Relaxed structures from a DFT study of the reaction N-H* + Hf(NMe2)4 → N-Hf(NMe2)3* + HNMe2 (first ligand exchange) on aminated monoclinic HfO2(001), with 3.8 bridging NH2 and 3.8 bridging OH per nm²

They can include metastable forms and reference structures, such as a clean host or a free molecule. Learned potentials proposed many of the starting structures, and made any amorphous part.

A slab (H24Hf32N8O64), relaxed in r2SCAN+rVV10 with the first 40 atoms held:
128
Lattice="10.179 0 0 0 10.3684 0 0 0 32.5" pbc="T T F"
H 9.373 1.047 6
H 4.284 1.05 6.001
H 4.287 6.232 6
H 9.374 6.232 6.001
H 3.098 2.048 6.49
H 8.188 2.046 6.488
H 3.101 7.231 6.486
H 8.187 7.23 6.488
N 3.767 1.36 6.815
N 8.857 1.359 6.814
N 3.769 6.543 6.813
N 8.856 6.543 6.815
O 4.429 3.962 7.258
O 9.518 3.962 7.258
O 4.428 9.146 7.258
O 9.518 9.146 7.258
H 0.518 0.019 7.366
H 5.608 0.019 7.366
H 0.519 5.203 7.366
H 5.607 5.203 7.37
O 1.145 0.739 7.639
O 6.234 0.739 7.64
O 1.146 5.925 7.638
O 6.234 5.923 7.642
Hf 2.993 4.974 8.156
Hf 8.082 4.974 8.157
Hf 2.992 10.159 8.157
Hf 8.082 10.158 8.157
Hf 5.071 2.413 8.383
Hf 10.161 2.412 8.382
Hf 5.071 7.597 8.383
Hf 10.16 7.596 8.383
O 1.775 3.385 8.637
O 6.864 3.384 8.637
O 1.775 8.568 8.637
O 6.864 8.569 8.637
O 3.574 1.24 9.471
O 8.664 1.239 9.47
O 3.574 6.424 9.47
O 8.663 6.423 9.471
O 4.038 3.898 9.775
O 9.128 3.897 9.775
O 4.038 9.082 9.775
O 9.128 9.082 9.775
O 0.783 1.689 10.327
O 5.872 1.689 10.327
O 0.783 6.873 10.327
O 5.872 6.874 10.328
Hf 2.464 2.776 10.657
Hf 7.553 2.776 10.657
Hf 2.464 7.96 10.657
Hf 7.553 7.96 10.657
Hf 4.698 0.223 11.11
Hf 9.787 0.223 11.11
Hf 4.698 5.407 11.11
Hf 9.787 5.407 11.11
O 1.319 4.298 11.371
O 6.409 4.299 11.37
O 1.32 9.483 11.37
O 6.409 9.483 11.37
O 3.128 1.333 12.046
O 8.218 1.334 12.047
O 3.128 6.518 12.046
O 8.217 6.518 12.047
O 3.625 3.84 12.332
O 8.714 3.84 12.332
O 3.625 9.024 12.332
O 8.714 9.024 12.332
O 0.341 0.871 13.014
O 5.43 0.871 13.014
O 0.341 6.055 13.014
O 5.43 6.055 13.014
Hf 2.056 4.949 13.269
Hf 7.146 4.95 13.269
Hf 2.057 10.134 13.269
Hf 7.146 10.134 13.269
Hf 4.288 2.403 13.722
Hf 9.377 2.402 13.722
Hf 4.288 7.587 13.721
Hf 9.378 7.587 13.722
O 0.892 3.469 14.036
O 5.982 3.469 14.036
O 0.892 8.653 14.036
O 5.982 8.652 14.036
O 2.71 1.278 14.612
O 7.799 1.278 14.611
O 2.71 6.462 14.611
O 7.799 6.462 14.611
O 3.188 3.94 14.902
O 8.277 3.94 14.903
O 3.188 9.124 14.902
O 8.277 9.124 14.902
O 4.963 1.818 15.755
O 10.052 1.818 15.755
O 4.963 7.002 15.755
O 10.052 7.002 15.755
Hf 1.68 2.758 15.988
Hf 6.769 2.759 15.988
Hf 1.68 7.943 15.988
Hf 6.769 7.942 15.988
Hf 3.752 0.214 16.227
Hf 8.841 0.214 16.227
Hf 3.752 5.398 16.227
Hf 8.842 5.398 16.227
O 0.525 4.453 16.693
O 5.615 4.453 16.693
O 0.525 9.637 16.693
O 5.615 9.637 16.692
H 1.147 5.171 16.987
H 6.237 5.171 16.987
H 1.147 10.355 16.987
H 6.236 10.355 16.987
O 2.316 1.225 17.139
O 7.405 1.225 17.139
O 2.316 6.409 17.139
O 7.405 6.409 17.139
N 2.984 3.823 17.559
N 8.073 3.823 17.559
N 2.983 9.007 17.559
N 8.073 9.007 17.559
H 3.648 3.129 17.881
H 8.737 3.129 17.882
H 3.648 8.313 17.88
H 8.737 8.314 17.882
H 2.463 4.127 18.373
H 7.552 4.128 18.373
H 2.462 9.311 18.373
H 7.551 9.312 18.373

A slab (C8H48Hf33N12O64), relaxed in r2SCAN+rVV10 with the first 40 atoms held:
165
Lattice="10.179 0 0 0 10.3684 0 0 0 32.5" pbc="T T F"
H 9.373 1.047 6
H 4.284 1.05 6.001
H 4.287 6.232 6
H 9.374 6.232 6.001
H 3.098 2.048 6.49
H 8.188 2.046 6.488
H 3.101 7.231 6.486
H 8.187 7.23 6.488
N 3.767 1.36 6.815
N 8.857 1.359 6.814
N 3.769 6.543 6.813
N 8.856 6.543 6.815
O 4.429 3.962 7.258
O 9.518 3.962 7.258
O 4.428 9.146 7.258
O 9.518 9.146 7.258
H 0.518 0.019 7.366
H 5.608 0.019 7.366
H 0.519 5.203 7.366
H 5.607 5.203 7.37
O 1.145 0.739 7.639
O 6.234 0.739 7.64
O 1.146 5.925 7.638
O 6.234 5.923 7.642
Hf 2.993 4.974 8.156
Hf 8.082 4.974 8.157
Hf 2.992 10.159 8.157
Hf 8.082 10.158 8.157
Hf 5.071 2.413 8.383
Hf 10.161 2.412 8.382
Hf 5.071 7.597 8.383
Hf 10.16 7.596 8.383
O 1.775 3.385 8.637
O 6.864 3.384 8.637
O 1.775 8.568 8.637
O 6.864 8.569 8.637
O 3.574 1.24 9.471
O 8.664 1.239 9.47
O 3.574 6.424 9.47
O 8.663 6.423 9.471
O 4.041 3.897 9.765
O 9.126 3.896 9.775
O 4.045 9.081 9.768
O 9.125 9.084 9.78
O 0.776 1.693 10.332
O 5.875 1.693 10.333
O 0.781 6.876 10.328
O 5.868 6.881 10.33
Hf 2.465 2.772 10.646
Hf 2.465 7.961 10.65
Hf 7.559 2.775 10.663
Hf 7.548 7.968 10.663
Hf 4.72 0.212 11.112
Hf 9.78 0.227 11.118
Hf 4.697 5.405 11.1
Hf 9.783 5.41 11.11
O 1.318 9.495 11.35
O 1.315 4.299 11.359
O 6.416 4.303 11.356
O 6.43 9.493 11.384
O 3.141 1.329 12.03
O 3.129 6.515 12.038
O 8.212 6.524 12.046
O 8.204 1.335 12.089
O 3.617 3.837 12.302
O 8.715 3.829 12.338
O 3.629 9.019 12.308
O 8.719 9.038 12.35
O 5.434 0.849 13.033
O 0.333 0.866 13.024
O 0.327 6.048 13.014
O 5.428 6.036 13.006
Hf 2.042 4.943 13.249
Hf 2.052 10.126 13.244
Hf 7.152 4.949 13.253
Hf 7.178 10.147 13.329
Hf 4.275 2.394 13.679
Hf 4.301 7.583 13.696
Hf 9.377 7.609 13.726
Hf 9.359 2.382 13.763
O 0.871 3.466 14.036
O 5.98 3.456 14.01
O 0.919 8.615 13.992
O 6.022 8.622 14.001
O 2.701 1.274 14.565
O 2.716 6.453 14.587
O 7.809 6.456 14.603
O 7.78 1.285 14.735
O 3.186 3.935 14.857
O 8.251 3.94 14.9
O 3.194 9.108 14.854
O 8.324 9.152 14.964
O 4.935 1.828 15.705
O 4.963 7.01 15.724
O 10.062 6.98 15.739
O 10.038 1.841 15.789
Hf 1.698 7.914 15.948
Hf 1.696 2.742 15.96
Hf 6.694 2.786 15.957
Hf 6.79 7.93 15.95
Hf 3.766 0.189 16.161
Hf 3.754 5.397 16.181
Hf 8.85 5.391 16.193
Hf 8.888 0.258 16.469
O 5.635 4.498 16.615
O 0.554 9.594 16.601
O 5.613 9.614 16.599
O 0.518 4.453 16.705
H 6.26 5.213 16.934
H 1.164 10.298 16.944
H 6.206 10.338 16.934
H 1.15 5.17 16.983
O 2.349 1.186 17.058
O 2.326 6.392 17.12
O 7.415 6.361 17.127
O 7.182 1.213 17.262
N 2.998 3.792 17.477
N 7.999 8.921 17.548
N 3.015 8.987 17.512
N 8.054 3.738 17.569
H 3.727 3.15 17.78
H 8.921 3.274 17.826
H 8.695 8.23 17.807
H 3.671 8.279 17.822
H 2.513 4.095 18.313
H 2.503 9.284 18.336
H 0.328 2.7 18.355
H 7.727 4.266 18.373
H 7.502 9.135 18.407
N 9.469 0.852 18.705
H 1.345 1.38 18.888
C 0.356 1.821 19.007
H 5.359 9.577 19.019
H 0.572 9.597 19.226
Hf 7.319 1.725 19.309
H 4.516 4.629 19.27
H 4.161 1.018 19.441
N 5.439 2.714 19.423
H 6.245 4.664 19.614
H 9.051 9.34 19.646
C 9.831 10.09 19.577
H 9.643 4.273 19.677
H 3.342 2.535 19.75
C 5.325 4.109 19.806
C 4.278 1.99 19.926
H 0.264 2.177 20.039
H 6.181 8.395 20.045
C 5.77 9.418 20.017
N 6.783 0.034 20.343
H 10.034 0.074 20.598
N 8.192 3.064 20.627
C 9.091 4.195 20.614
H 4.932 9.444 20.731
H 8.542 5.142 20.759
H 5.104 4.216 20.88
H 4.336 1.811 21.015
H 9.835 4.138 21.423
H 7.768 9.104 21.691
C 7.336 10.116 21.655
H 8.131 0.448 21.914
H 6.664 2.317 21.894
C 7.488 3.038 21.903
H 7.053 4.019 22.14
H 6.566 10.17 22.439
H 8.158 2.767 22.733

A slab (C8H48Hf33N12O64), relaxed in r2SCAN+rVV10 with the first 40 atoms held:
165
Lattice="10.179 0 0 0 10.3684 0 0 0 32.5" pbc="T T F"
H 9.373 1.047 6
H 4.284 1.05 6.001
H 4.287 6.232 6
H 9.374 6.232 6.001
H 3.098 2.048 6.49
H 8.188 2.046 6.488
H 3.101 7.231 6.486
H 8.187 7.23 6.488
N 3.767 1.36 6.815
N 8.857 1.359 6.814
N 3.769 6.543 6.813
N 8.856 6.543 6.815
O 4.429 3.962 7.258
O 9.518 3.962 7.258
O 4.428 9.146 7.258
O 9.518 9.146 7.258
H 0.518 0.019 7.366
H 5.608 0.019 7.366
H 0.519 5.203 7.366
H 5.607 5.203 7.37
O 1.145 0.739 7.639
O 6.234 0.739 7.64
O 1.146 5.925 7.638
O 6.234 5.923 7.642
Hf 2.993 4.974 8.156
Hf 8.082 4.974 8.157
Hf 2.992 10.159 8.157
Hf 8.082 10.158 8.157
Hf 5.071 2.413 8.383
Hf 10.161 2.412 8.382
Hf 5.071 7.597 8.383
Hf 10.16 7.596 8.383
O 1.775 3.385 8.637
O 6.864 3.384 8.637
O 1.775 8.568 8.637
O 6.864 8.569 8.637
O 3.574 1.24 9.471
O 8.664 1.239 9.47
O 3.574 6.424 9.47
O 8.663 6.423 9.471
O 4.04 3.896 9.767
O 9.127 3.896 9.77
O 4.046 9.083 9.766
O 9.126 9.085 9.778
O 0.772 1.701 10.339
O 5.875 1.692 10.332
O 0.776 6.884 10.335
O 5.868 6.88 10.33
Hf 2.467 2.771 10.65
Hf 2.465 7.963 10.649
Hf 7.559 2.774 10.66
Hf 7.549 7.967 10.66
Hf 4.715 0.214 11.113
Hf 9.783 0.224 11.118
Hf 4.696 5.404 11.101
Hf 9.785 5.406 11.106
O 1.327 4.309 11.349
O 1.328 9.509 11.337
O 6.413 4.298 11.357
O 6.425 9.494 11.382
O 3.138 1.329 12.043
O 3.127 6.513 12.036
O 8.215 6.522 12.04
O 8.203 1.334 12.091
O 3.624 3.832 12.315
O 8.716 3.825 12.322
O 3.631 9.018 12.301
O 8.715 9.034 12.339
O 0.325 0.847 13.032
O 5.433 0.856 13.038
O 0.316 6.023 13.022
O 5.428 6.037 13.003
Hf 2.043 4.937 13.248
Hf 7.153 4.947 13.248
Hf 2.057 10.129 13.244
Hf 7.172 10.146 13.316
Hf 4.282 2.398 13.704
Hf 4.297 7.582 13.69
Hf 9.378 7.603 13.713
Hf 9.363 2.387 13.751
O 0.941 8.581 13.938
O 0.894 3.431 14.003
O 5.981 3.459 14.028
O 6.012 8.629 13.997
O 2.702 1.275 14.594
O 2.72 6.446 14.58
O 7.793 6.467 14.591
O 7.776 1.28 14.743
O 3.203 9.122 14.844
O 3.183 3.93 14.876
O 8.267 3.948 14.869
O 8.317 9.159 14.942
O 4.953 7.01 15.721
O 10.049 7.018 15.731
O 4.95 1.829 15.757
O 10.026 1.852 15.781
Hf 1.701 7.907 15.908
Hf 6.776 7.944 15.939
Hf 1.68 2.75 15.964
Hf 6.743 2.773 15.967
Hf 3.745 0.204 16.183
Hf 3.754 5.392 16.191
Hf 8.831 5.416 16.185
Hf 8.876 0.243 16.425
O 0.572 9.627 16.479
O 0.523 4.479 16.614
O 5.623 4.478 16.64
O 5.607 9.631 16.621
H 1.148 5.193 16.918
H 6.25 5.196 16.944
H 1.156 10.315 16.889
H 6.191 10.33 17.005
O 2.341 1.216 17.119
O 2.314 6.39 17.105
O 7.388 6.403 17.112
O 7.287 1.24 17.355
N 2.95 3.826 17.52
N 8.075 3.827 17.467
N 2.986 8.964 17.469
N 8.001 8.942 17.566
H 8.815 3.167 17.665
H 3.674 8.274 17.749
H 3.58 3.108 17.849
H 8.624 8.201 17.866
H 0.22 2.651 18.108
H 2.445 4.167 18.33
H 7.331 9.075 18.328
H 2.48 9.219 18.307
H 7.605 3.984 18.353
N 9.664 0.73 18.7
H 5.131 2.283 18.694
H 0.123 9.073 18.748
C 0.138 2.02 18.993
H 5.245 3.998 19.081
C 0.207 9.981 19.342
H 1.158 1.883 19.36
H 1.271 10.225 19.432
H 4.495 0.343 19.533
C 5.351 2.99 19.505
Hf 7.632 1.001 19.564
H 9.779 2.623 19.746
H 4.427 8.966 19.776
N 6.671 2.755 20.034
N 6.354 9.799 19.953
H 6.453 7.688 20.119
C 4.919 9.888 20.113
H 4.561 2.868 20.267
H 10.017 9.759 20.348
H 7.04 4.783 20.511
H 7.945 8.543 20.542
C 6.855 8.595 20.597
C 7.033 3.785 20.982
H 4.629 10.037 21.168
H 0.441 1.244 21.345
H 8.025 3.594 21.393
N 8.524 0.986 21.451
H 6.578 8.561 21.66
H 6.322 3.838 21.821
H 6.52 0.809 22.124
C 9.812 1.198 22.069
C 7.532 0.918 22.518
H 9.832 2.139 22.646
H 10.054 0.394 22.782
H 7.547 1.827 23.138
H 7.725 0.068 23.19

A slab (C8H48Hf33N12O64), relaxed in r2SCAN+rVV10 with the first 40 atoms held:
165
Lattice="10.179 0 0 0 10.3684 0 0 0 32.5" pbc="T T F"
H 9.373 1.047 6
H 4.284 1.05 6.001
H 4.287 6.232 6
H 9.374 6.232 6.001
H 3.098 2.048 6.49
H 8.188 2.046 6.488
H 3.101 7.231 6.486
H 8.187 7.23 6.488
N 3.767 1.36 6.815
N 8.857 1.359 6.814
N 3.769 6.543 6.813
N 8.856 6.543 6.815
O 4.429 3.962 7.258
O 9.518 3.962 7.258
O 4.428 9.146 7.258
O 9.518 9.146 7.258
H 0.518 0.019 7.366
H 5.608 0.019 7.366
H 0.519 5.203 7.366
H 5.607 5.203 7.37
O 1.145 0.739 7.639
O 6.234 0.739 7.64
O 1.146 5.925 7.638
O 6.234 5.923 7.642
Hf 2.993 4.974 8.156
Hf 8.082 4.974 8.157
Hf 2.992 10.159 8.157
Hf 8.082 10.158 8.157
Hf 5.071 2.413 8.383
Hf 10.161 2.412 8.382
Hf 5.071 7.597 8.383
Hf 10.16 7.596 8.383
O 1.775 3.385 8.637
O 6.864 3.384 8.637
O 1.775 8.568 8.637
O 6.864 8.569 8.637
O 3.574 1.24 9.471
O 8.664 1.239 9.47
O 3.574 6.424 9.47
O 8.663 6.423 9.471
O 4.041 3.897 9.767
O 9.126 3.897 9.774
O 4.045 9.082 9.768
O 9.127 9.084 9.777
O 0.775 1.696 10.334
O 5.874 1.693 10.333
O 0.779 6.88 10.332
O 5.868 6.88 10.332
Hf 2.466 2.772 10.649
Hf 2.465 7.962 10.649
Hf 7.558 2.774 10.661
Hf 7.549 7.968 10.661
Hf 4.715 0.214 11.112
Hf 9.782 0.225 11.116
Hf 4.696 5.404 11.102
Hf 9.783 5.408 11.109
O 1.323 9.499 11.346
O 1.321 4.305 11.353
O 6.412 4.297 11.361
O 6.428 9.497 11.378
O 3.138 1.329 12.039
O 3.129 6.515 12.037
O 8.212 6.521 12.043
O 8.205 1.334 12.087
O 3.621 3.834 12.31
O 8.714 3.829 12.331
O 3.63 9.019 12.307
O 8.718 9.034 12.338
O 0.33 0.856 13.024
O 5.432 0.852 13.038
O 0.324 6.038 13.018
O 5.425 6.032 13.009
Hf 2.043 4.94 13.249
Hf 2.055 10.129 13.246
Hf 7.149 4.944 13.255
Hf 7.174 10.146 13.316
Hf 4.28 2.398 13.695
Hf 4.298 7.583 13.693
Hf 9.376 7.605 13.717
Hf 9.362 2.385 13.753
O 0.887 3.446 14.014
O 5.98 3.455 14.032
O 0.925 8.607 13.977
O 6.023 8.616 13.987
O 2.703 1.276 14.586
O 2.714 6.453 14.583
O 7.805 6.459 14.594
O 7.778 1.284 14.734
O 3.186 3.934 14.867
O 8.258 3.938 14.891
O 3.197 9.118 14.854
O 8.323 9.159 14.937
O 4.934 1.83 15.745
O 4.957 7.012 15.722
O 10.048 7.006 15.744
O 10.045 1.837 15.762
Hf 1.693 7.917 15.933
Hf 6.787 7.93 15.937
Hf 1.697 2.743 15.961
Hf 6.713 2.771 15.983
Hf 3.751 0.199 16.182
Hf 3.752 5.401 16.184
Hf 8.84 5.394 16.192
Hf 8.888 0.25 16.419
O 0.533 4.473 16.636
O 5.617 4.481 16.64
O 0.569 9.608 16.582
O 5.62 9.624 16.584
H 1.157 5.188 16.94
H 6.248 5.208 16.928
H 1.172 10.314 16.938
H 6.225 10.346 16.903
O 2.328 1.193 17.103
O 2.318 6.395 17.115
O 7.382 6.369 17.107
O 7.238 1.179 17.287
N 2.999 3.809 17.498
N 8.036 3.806 17.523
N 8.079 8.892 17.508
N 3.018 8.968 17.498
H 8.813 8.199 17.62
H 3.714 3.147 17.777
H 3.672 8.243 17.766
H 8.783 3.217 17.859
H 0.247 2.66 17.955
H 2.523 4.106 18.342
H 7.548 4.179 18.329
H 2.509 9.217 18.338
H 7.648 8.974 18.43
N 9.507 0.893 18.714
H 5.196 9.268 18.83
C 0.134 2.117 18.89
H 1.144 1.887 19.234
H 1.02 10.086 19.222
H 9.655 9.233 19.326
H 4.375 0.736 19.426
H 5.064 4.413 19.383
Hf 7.362 1.139 19.472
H 3.564 2.286 19.476
H 5.954 7.831 19.51
C 10.143 10.19 19.5
N 5.691 2.39 19.592
H 9.871 2.833 19.594
C 5.643 8.865 19.736
C 4.424 1.734 19.872
C 5.655 3.763 20.047
H 6.663 4.183 20.12
N 6.767 9.67 20.175
H 4.862 8.808 20.511
H 10.115 0.017 20.577
H 4.241 1.614 20.957
H 5.214 3.841 21.054
H 7.779 8.046 21.077
N 8.156 1.793 21.282
H 0.09 1.974 21.317
C 7.38 9.039 21.336
H 8.195 9.646 21.726
H 6.127 1.6 21.896
C 9.402 2.076 21.96
H 6.644 8.892 22.139
C 7.103 1.884 22.292
H 9.413 3.096 22.377
H 7.017 2.902 22.699
H 9.547 1.392 22.812
H 7.319 1.215 23.138

A slab (C8H48Hf33N12O64), relaxed in r2SCAN+rVV10 with the first 40 atoms held:
165
Lattice="10.179 0 0 0 10.3684 0 0 0 32.5" pbc="T T F"
H 4.284 1.05 6.001
H 9.374 1.047 6
H 4.287 6.232 6
H 9.374 6.232 6.001
H 3.098 2.048 6.49
H 8.188 2.046 6.488
H 3.101 7.232 6.486
H 8.187 7.23 6.488
N 3.767 1.36 6.815
N 8.857 1.359 6.814
N 3.769 6.544 6.813
N 8.856 6.543 6.814
O 4.429 3.962 7.258
O 9.518 3.962 7.258
O 4.428 9.146 7.258
O 9.518 9.146 7.258
H 0.518 0.019 7.366
H 5.608 0.019 7.366
H 0.519 5.203 7.366
H 5.607 5.203 7.37
O 1.145 0.739 7.639
O 6.234 0.739 7.64
O 1.146 5.924 7.638
O 6.234 5.924 7.642
Hf 2.993 4.974 8.156
Hf 8.082 4.974 8.157
Hf 2.992 10.158 8.157
Hf 8.082 10.158 8.157
Hf 5.071 2.412 8.382
Hf 10.161 2.412 8.382
Hf 5.071 7.597 8.382
Hf 10.16 7.596 8.382
O 1.775 3.385 8.637
O 6.864 3.384 8.637
O 1.775 8.568 8.637
O 6.864 8.569 8.637
O 3.574 1.24 9.471
O 8.664 1.239 9.47
O 3.574 6.424 9.47
O 8.663 6.423 9.471
O 4.039 3.898 9.774
O 9.128 3.897 9.775
O 4.038 9.082 9.774
O 9.128 9.081 9.774
O 0.783 1.689 10.327
O 5.872 1.689 10.327
O 0.782 6.873 10.327
O 5.872 6.874 10.328
Hf 2.464 2.776 10.656
Hf 7.553 2.775 10.657
Hf 2.464 7.959 10.656
Hf 7.553 7.96 10.657
Hf 4.698 0.223 11.11
Hf 9.787 0.223 11.109
Hf 4.698 5.407 11.11
Hf 9.787 5.406 11.109
O 1.319 4.298 11.369
O 6.409 4.298 11.371
O 1.32 9.484 11.367
O 6.409 9.483 11.37
O 3.128 1.333 12.046
O 8.216 1.333 12.046
O 3.128 6.516 12.045
O 8.217 6.516 12.048
O 3.624 3.839 12.331
O 8.714 3.839 12.333
O 3.625 9.023 12.331
O 8.713 9.023 12.33
O 0.339 0.869 13.014
O 5.43 0.871 13.015
O 0.34 6.052 13.012
O 5.431 6.054 13.014
Hf 2.056 4.948 13.268
Hf 7.147 4.95 13.271
Hf 2.054 10.131 13.267
Hf 7.148 10.135 13.269
Hf 4.285 2.401 13.72
Hf 9.377 2.403 13.723
Hf 4.289 7.586 13.72
Hf 9.376 7.584 13.719
O 0.893 3.465 14.034
O 5.98 3.47 14.036
O 0.894 8.646 14.027
O 5.984 8.65 14.033
O 2.706 1.275 14.61
O 7.799 1.281 14.613
O 2.711 6.459 14.609
O 7.797 6.465 14.616
O 3.187 3.937 14.902
O 8.278 3.944 14.904
O 3.187 9.12 14.899
O 8.281 9.129 14.901
O 4.955 1.82 15.75
O 10.054 6.996 15.742
O 10.05 1.818 15.757
O 4.963 7 15.755
Hf 1.68 2.755 15.985
Hf 6.764 2.758 15.983
Hf 1.678 7.936 15.98
Hf 6.768 7.944 15.986
Hf 3.752 0.209 16.222
Hf 8.838 0.213 16.234
Hf 3.755 5.394 16.227
Hf 8.839 5.403 16.235
O 0.525 4.446 16.687
O 5.615 4.449 16.704
O 0.525 9.629 16.675
O 5.612 9.639 16.68
H 1.144 5.162 16.987
H 6.237 5.169 16.994
H 1.144 10.342 16.981
H 6.237 10.362 16.969
O 2.321 1.221 17.14
O 7.371 1.213 17.13
O 2.323 6.406 17.136
O 7.395 6.408 17.146
N 2.979 3.82 17.562
N 8.076 3.811 17.554
N 2.978 9.004 17.558
N 8.07 9.01 17.553
H 3.639 3.125 17.891
H 8.766 3.134 17.859
H 3.627 8.297 17.882
H 8.72 8.304 17.882
H 2.452 4.128 18.372
H 7.561 4.091 18.381
H 2.457 9.315 18.371
H 7.54 9.308 18.368
H 0.312 1.382 18.63
H 9.888 6.426 18.558
H 0.706 7.812 19.042
H 8.774 1.216 19.093
H 5.308 9.186 19.222
C 0.154 6.952 19.426
C 9.792 1.32 19.482
H 6.137 1.114 19.81
H 0.88 6.248 19.863
H 6.117 7.787 19.943
H 9.852 2.294 20
H 8.006 5.739 20.034
H 2.041 0.401 20.09
C 5.768 8.804 20.146
N 10.128 0.218 20.355
N 9.32 7.362 20.359
N 6.867 9.643 20.575
C 6.459 0.655 20.758
C 1.288 0.349 20.893
C 8.55 6.237 20.852
H 4.976 8.751 20.908
Hf 8.796 9.202 21.045
H 7.291 1.261 21.141
H 9.191 5.487 21.337
H 5.632 0.744 21.479
H 1.403 1.261 21.499
H 1.537 9.864 21.532
H 7.812 6.564 21.593
H 0.556 7.978 22.975
N 8.941 9.066 23.076
H 7.157 10.069 23.543
C 10.062 8.415 23.719
C 8.003 9.592 24.044
H 0.47 9.113 24.335
H 9.731 7.598 24.38
H 7.601 8.798 24.692
H 8.47 10.339 24.703

A slab (C6H41Hf33N11O64), relaxed in r2SCAN+rVV10 with the first 40 atoms held:
155
Lattice="10.179 0 0 0 10.3684 0 0 0 32.5" pbc="T T F"
H 9.373 1.047 6
H 4.284 1.05 6.001
H 4.287 6.232 6
H 9.374 6.232 6.001
H 3.098 2.048 6.49
H 8.188 2.046 6.488
H 3.101 7.231 6.486
H 8.187 7.23 6.488
N 3.767 1.36 6.815
N 8.857 1.359 6.814
N 3.769 6.543 6.813
N 8.856 6.543 6.815
O 4.429 3.962 7.258
O 9.518 3.962 7.258
O 4.428 9.146 7.258
O 9.518 9.146 7.258
H 0.518 0.019 7.366
H 5.608 0.019 7.366
H 0.519 5.203 7.366
H 5.607 5.203 7.37
O 1.145 0.739 7.639
O 6.234 0.739 7.64
O 1.146 5.925 7.638
O 6.234 5.923 7.642
Hf 2.993 4.974 8.156
Hf 8.082 4.974 8.157
Hf 2.992 10.159 8.157
Hf 8.082 10.158 8.157
Hf 5.071 2.413 8.383
Hf 10.161 2.412 8.382
Hf 5.071 7.597 8.383
Hf 10.16 7.596 8.383
O 1.775 3.385 8.637
O 6.864 3.384 8.637
O 1.775 8.568 8.637
O 6.864 8.569 8.637
O 3.574 1.24 9.471
O 8.664 1.239 9.47
O 3.574 6.424 9.47
O 8.663 6.423 9.471
O 4.037 3.898 9.773
O 9.129 3.894 9.768
O 4.034 9.082 9.781
O 9.135 9.083 9.767
O 0.786 1.69 10.33
O 5.869 1.691 10.328
O 0.78 6.876 10.325
O 5.872 6.875 10.326
Hf 7.557 7.96 10.649
Hf 2.469 2.776 10.659
Hf 7.554 2.772 10.652
Hf 2.458 7.965 10.665
Hf 4.692 0.225 11.114
Hf 9.807 0.215 11.115
Hf 4.69 5.414 11.11
Hf 9.788 5.401 11.101
O 1.322 4.295 11.364
O 6.401 4.297 11.362
O 1.332 9.488 11.386
O 6.406 9.489 11.351
O 3.122 6.522 12.047
O 8.219 6.509 12.034
O 3.118 1.333 12.072
O 8.222 1.328 12.051
O 3.624 3.831 12.328
O 8.705 3.832 12.316
O 8.718 9.015 12.301
O 3.629 9.036 12.356
O 0.34 0.861 13.036
O 5.429 0.872 13.011
O 0.348 6.048 12.995
O 5.419 6.059 13.014
Hf 7.131 4.948 13.246
Hf 7.145 10.132 13.239
Hf 2.065 4.948 13.259
Hf 2.084 10.148 13.322
Hf 4.265 2.382 13.74
Hf 9.359 2.389 13.715
Hf 4.289 7.612 13.744
Hf 9.399 7.58 13.689
O 0.859 3.482 14.032
O 5.961 3.468 14.037
O 0.911 8.646 14.018
O 6.008 8.635 14.008
O 7.759 1.267 14.628
O 2.711 6.469 14.604
O 7.816 6.457 14.581
O 2.693 1.304 14.68
O 8.297 9.13 14.838
O 3.171 3.944 14.88
O 8.257 3.938 14.867
O 3.199 9.169 14.971
O 4.984 6.982 15.743
O 10.059 6.989 15.708
O 4.962 1.804 15.765
O 9.979 1.83 15.753
Hf 6.758 2.765 15.945
Hf 6.822 7.883 15.932
Hf 1.618 2.767 15.97
Hf 1.687 7.944 15.966
Hf 8.839 0.145 16.209
Hf 3.746 5.395 16.204
Hf 8.867 5.377 16.188
H 6.137 0.007 16.446
Hf 3.702 0.299 16.471
O 5.599 9.568 16.609
O 0.519 4.466 16.716
O 5.622 4.454 16.662
O 0.487 9.624 16.671
H 1.093 0.004 16.967
H 1.158 5.185 16.987
H 6.251 5.17 16.954
O 2.309 6.39 17.121
O 7.442 6.362 17.114
O 2.11 1.229 17.183
O 7.317 1.157 17.156
N 2.963 3.803 17.493
N 8.077 3.77 17.503
N 7.97 8.999 17.49
N 2.882 8.958 17.584
H 3.634 3.097 17.76
H 8.764 3.098 17.826
H 3.53 8.255 17.919
H 8.603 8.335 17.925
H 5.592 2.738 18.339
H 2.473 4.066 18.341
H 7.596 4.115 18.326
H 5.399 7.265 18.374
H 2.307 9.21 18.379
N 4.727 0.803 18.697
Hf 6.73 10.107 18.778
C 5.131 2.15 19.13
H 4.281 2.725 19.517
C 5.423 7.313 19.466
C 3.87 0.333 19.807
H 2.894 0.839 19.775
H 5.957 6.41 19.805
H 4.383 7.229 19.831
H 3.72 9.627 19.774
N 6.059 8.524 19.925
H 9.569 2.038 19.959
H 5.844 2.107 19.974
H 7.884 2.579 20.003
N 8.125 0.495 20.074
H 10.074 10.025 20.153
C 8.574 1.83 20.389
H 8.746 8.866 20.368
C 9.072 9.885 20.591
H 4.327 0.558 20.781
C 6.054 8.554 21.375
H 8.662 1.981 21.475
H 6.536 9.459 21.749
H 9.176 9.967 21.683
H 6.584 7.685 21.798
H 5.028 8.529 21.778
